Relaxed structures: P4/nmm BiOCl(001) on P-3m1 Sm2O2S(0001)

5 cells of BiOCl(001) on 6 of Sm2O2S(0001), with [100] along [11-20]; the film is strained by +3.9% and +0.0% in the plane and −2.4% along its normal. The learned potential PET-MAD placed the film on the substrate, for up to three pairs of terminations. DFT then relaxed up to 6 Å on each side of the interface, with the rest of the substrate held and the rest of the film rigid, and the same atoms of each slab alone.

The interface (30 Bi, 30 Cl, 66 O, 18 S and 36 Sm atoms), relaxed in r2SCAN+rVV10:
180
Lattice="3.8919 0 0 0 20.223 0 0 0 53.76" pbc="T T F"
O 3.891 2.246 6.874
O 1.945 5.616 6.874
O 3.891 8.987 6.874
O 1.945 12.357 6.874
O 3.891 15.728 6.874
O 1.945 19.098 6.874
Sm 1.945 1.122 7.43
Sm 3.891 4.492 7.43
Sm 1.945 7.863 7.43
Sm 3.891 11.233 7.43
Sm 1.945 14.604 7.43
Sm 3.891 17.974 7.43
S 3.889 0.001 9.279
S 1.944 3.371 9.279
S 3.889 6.742 9.279
S 1.944 10.112 9.279
S 3.889 13.483 9.279
S 1.944 16.853 9.279
Sm 3.888 2.245 11.125
Sm 1.942 5.616 11.125
Sm 3.888 8.986 11.125
Sm 1.942 12.357 11.125
Sm 3.888 15.727 11.125
Sm 1.942 19.098 11.125
O 1.946 1.123 11.661
O 0 4.494 11.661
O 1.946 7.864 11.661
O 0 11.235 11.661
O 1.946 14.605 11.661
O 0 17.976 11.661
O 0 2.247 13.396
O 1.946 5.617 13.396
O 0 8.988 13.396
O 1.946 12.358 13.396
O 0 15.729 13.396
O 1.946 19.099 13.396
Sm 1.946 1.123 13.999
Sm 0 4.494 13.999
Sm 1.946 7.864 13.999
Sm 0 11.235 13.999
Sm 1.946 14.605 13.999
Sm 0 17.976 13.999
S 0 0 15.889
S 1.946 3.37 15.889
S 0 6.741 15.889
S 1.946 10.111 15.889
S 0 13.482 15.889
S 1.946 16.852 15.889
Sm 0 2.247 17.778
Sm 1.946 5.617 17.778
Sm 0 8.988 17.778
Sm 1.946 12.358 17.778
Sm 0 15.729 17.778
Sm 1.946 19.099 17.778
O 1.946 1.123 18.381
O 0 4.494 18.381
O 1.946 7.864 18.381
O 0 11.235 18.381
O 1.946 14.605 18.381
O 0 17.976 18.381
O 0 2.247 20.116
O 1.946 5.617 20.116
O 0 8.988 20.116
O 1.946 12.358 20.116
O 0 15.729 20.116
O 1.946 19.099 20.116
Sm 1.946 1.121 20.732
Sm 0 4.494 20.722
Sm 1.947 7.865 20.705
Sm 3.891 11.24 20.699
Sm 1.946 14.607 20.712
Sm 3.891 17.974 20.727
S 1.944 10.109 22.535
S 0.007 6.733 22.591
S 3.891 13.48 22.559
S 1.941 16.854 22.62
S 3.891 0.005 22.66
S 1.943 3.38 22.653
Sm 3.871 9.017 24.394
Sm 1.968 12.326 24.409
Sm 1.985 5.678 24.515
Sm 3.851 15.675 24.492
Sm 3.85 2.279 24.573
Sm 1.979 19.075 24.565
O 1.897 7.953 25.017
O 0.055 11.23 24.966
O 1.869 14.523 25.016
O 0.068 4.576 25.139
O 0.066 17.896 25.123
O 1.873 1.121 25.158
Cl 2.873 2.955 27.607
Cl 2.896 6.894 27.635
Cl 3.007 15.254 27.638
Cl 2.745 19.224 27.612
Cl 2.679 11.119 27.665
Bi 0.94 0.978 28.907
Bi 0.823 5.007 28.904
Bi 0.866 17.169 28.932
Bi 0.906 9.067 28.975
Bi 0.883 13.111 28.983
O 0.894 2.983 30.139
O 0.89 7.033 30.141
O 0.879 19.2 30.145
O 2.836 0.974 30.169
O 2.839 5.003 30.18
O 2.822 9.063 30.179
O 0.862 11.082 30.167
O 2.83 13.119 30.197
O 0.914 15.152 30.157
O 2.847 17.172 30.188
Bi 2.834 2.979 31.365
Bi 2.825 6.992 31.378
Bi 2.827 11.087 31.415
Bi 2.836 15.178 31.395
Bi 2.841 19.205 31.375
Cl 0.888 0.978 32.676
Cl 0.888 5.022 32.676
Cl 0.888 9.067 32.676
Cl 0.888 13.112 32.676
Cl 0.888 17.156 32.676
Cl 2.833 3 34.788
Cl 2.833 7.045 34.788
Cl 2.833 11.09 34.788
Cl 2.833 15.134 34.788
Cl 2.833 19.179 34.788
Bi 0.888 0.978 36.09
Bi 0.888 5.023 36.09
Bi 0.888 9.067 36.09
Bi 0.888 13.112 36.09
Bi 0.888 17.156 36.09
O 2.834 0.977 37.335
O 0.888 3 37.305
O 2.834 5.022 37.335
O 0.888 7.045 37.305
O 2.834 9.067 37.335
O 0.888 11.089 37.305
O 2.834 13.111 37.335
O 0.888 15.134 37.305
O 2.834 17.156 37.335
O 0.888 19.178 37.305
Bi 2.834 3 38.55
Bi 2.834 7.044 38.55
Bi 2.834 11.089 38.55
Bi 2.834 15.134 38.55
Bi 2.834 19.178 38.55
Cl 0.888 0.978 39.851
Cl 0.888 5.022 39.851
Cl 0.888 9.067 39.851
Cl 0.888 13.112 39.851
Cl 0.888 17.156 39.851
Cl 2.833 3 41.963
Cl 2.833 7.045 41.963
Cl 2.833 11.09 41.963
Cl 2.833 15.134 41.963
Cl 2.833 19.179 41.963
Bi 0.885 0.983 43.273
Bi 0.885 5.028 43.273
Bi 0.885 9.072 43.273
Bi 0.885 13.117 43.273
Bi 0.885 17.161 43.273
O 2.832 0.984 44.51
O 0.886 3.002 44.475
O 2.832 5.028 44.51
O 0.886 7.047 44.475
O 2.832 9.073 44.51
O 0.886 11.092 44.475
O 2.832 13.117 44.51
O 0.886 15.136 44.475
O 2.832 17.162 44.51
O 0.886 19.181 44.475
Bi 2.828 2.992 45.717
Bi 2.828 7.037 45.717
Bi 2.828 11.081 45.717
Bi 2.828 15.126 45.717
Bi 2.828 19.171 45.717
Cl 0.887 0.993 47.061
Cl 0.887 5.037 47.061
Cl 0.887 9.082 47.061
Cl 0.887 13.126 47.061
Cl 0.887 17.171 47.061

The strained slab of P4/nmm BiOCl(001) alone (30 Bi, 30 Cl and 30 O atoms), relaxed in r2SCAN+rVV10:
90
Lattice="3.8919 0 0 0 20.223 0 0 0 33.6" pbc="T T F"
Cl 2.83 3.011 7.058
Cl 2.828 7.057 7.061
Cl 2.827 11.103 7.058
Cl 2.829 15.147 7.059
Cl 2.829 19.192 7.062
Bi 0.879 0.97 8.404
Bi 0.876 5.013 8.404
Bi 0.876 9.059 8.404
Bi 0.877 13.104 8.405
Bi 0.877 17.149 8.404
O 2.83 0.979 9.646
O 0.88 3.004 9.613
O 2.826 5.024 9.646
O 0.879 7.048 9.611
O 2.826 9.068 9.645
O 0.881 11.093 9.611
O 2.828 13.113 9.645
O 0.882 15.139 9.611
O 2.828 17.157 9.645
O 0.884 19.184 9.611
Bi 2.826 3.005 10.849
Bi 2.825 7.049 10.849
Bi 2.826 11.094 10.848
Bi 2.827 15.139 10.848
Bi 2.829 19.183 10.849
Cl 0.883 0.977 12.158
Cl 0.883 5.021 12.158
Cl 0.883 9.066 12.158
Cl 0.883 13.11 12.158
Cl 0.883 17.155 12.158
Cl 2.829 2.999 14.269
Cl 2.829 7.044 14.269
Cl 2.829 11.088 14.269
Cl 2.829 15.133 14.269
Cl 2.829 19.178 14.269
Bi 0.883 0.977 15.572
Bi 0.883 5.021 15.572
Bi 0.883 9.066 15.572
Bi 0.883 13.111 15.572
Bi 0.883 17.155 15.572
O 2.829 0.976 16.817
O 0.883 2.999 16.787
O 2.829 5.021 16.817
O 0.883 7.043 16.787
O 2.829 9.065 16.817
O 0.883 11.088 16.787
O 2.829 13.11 16.817
O 0.883 15.133 16.787
O 2.829 17.155 16.817
O 0.883 19.177 16.787
Bi 2.829 2.999 18.032
Bi 2.829 7.043 18.032
Bi 2.829 11.088 18.032
Bi 2.829 15.133 18.032
Bi 2.829 19.177 18.032
Cl 0.883 0.977 19.333
Cl 0.883 5.021 19.333
Cl 0.883 9.066 19.333
Cl 0.883 13.11 19.333
Cl 0.883 17.155 19.333
Cl 2.829 2.999 21.445
Cl 2.829 7.044 21.445
Cl 2.829 11.088 21.445
Cl 2.829 15.133 21.445
Cl 2.829 19.178 21.445
Bi 0.88 0.982 22.754
Bi 0.88 5.026 22.754
Bi 0.88 9.071 22.754
Bi 0.88 13.116 22.754
Bi 0.88 17.16 22.754
O 2.827 0.983 23.991
O 0.882 3.001 23.957
O 2.827 5.027 23.991
O 0.882 7.046 23.957
O 2.827 9.072 23.991
O 0.882 11.091 23.957
O 2.827 13.116 23.991
O 0.882 15.135 23.957
O 2.827 17.161 23.991
O 0.882 19.18 23.957
Bi 2.823 2.991 25.198
Bi 2.823 7.035 25.198
Bi 2.823 11.08 25.198
Bi 2.823 15.125 25.198
Bi 2.823 19.169 25.198
Cl 0.882 0.991 26.543
Cl 0.882 5.036 26.543
Cl 0.882 9.081 26.543
Cl 0.882 13.125 26.543
Cl 0.882 17.17 26.543
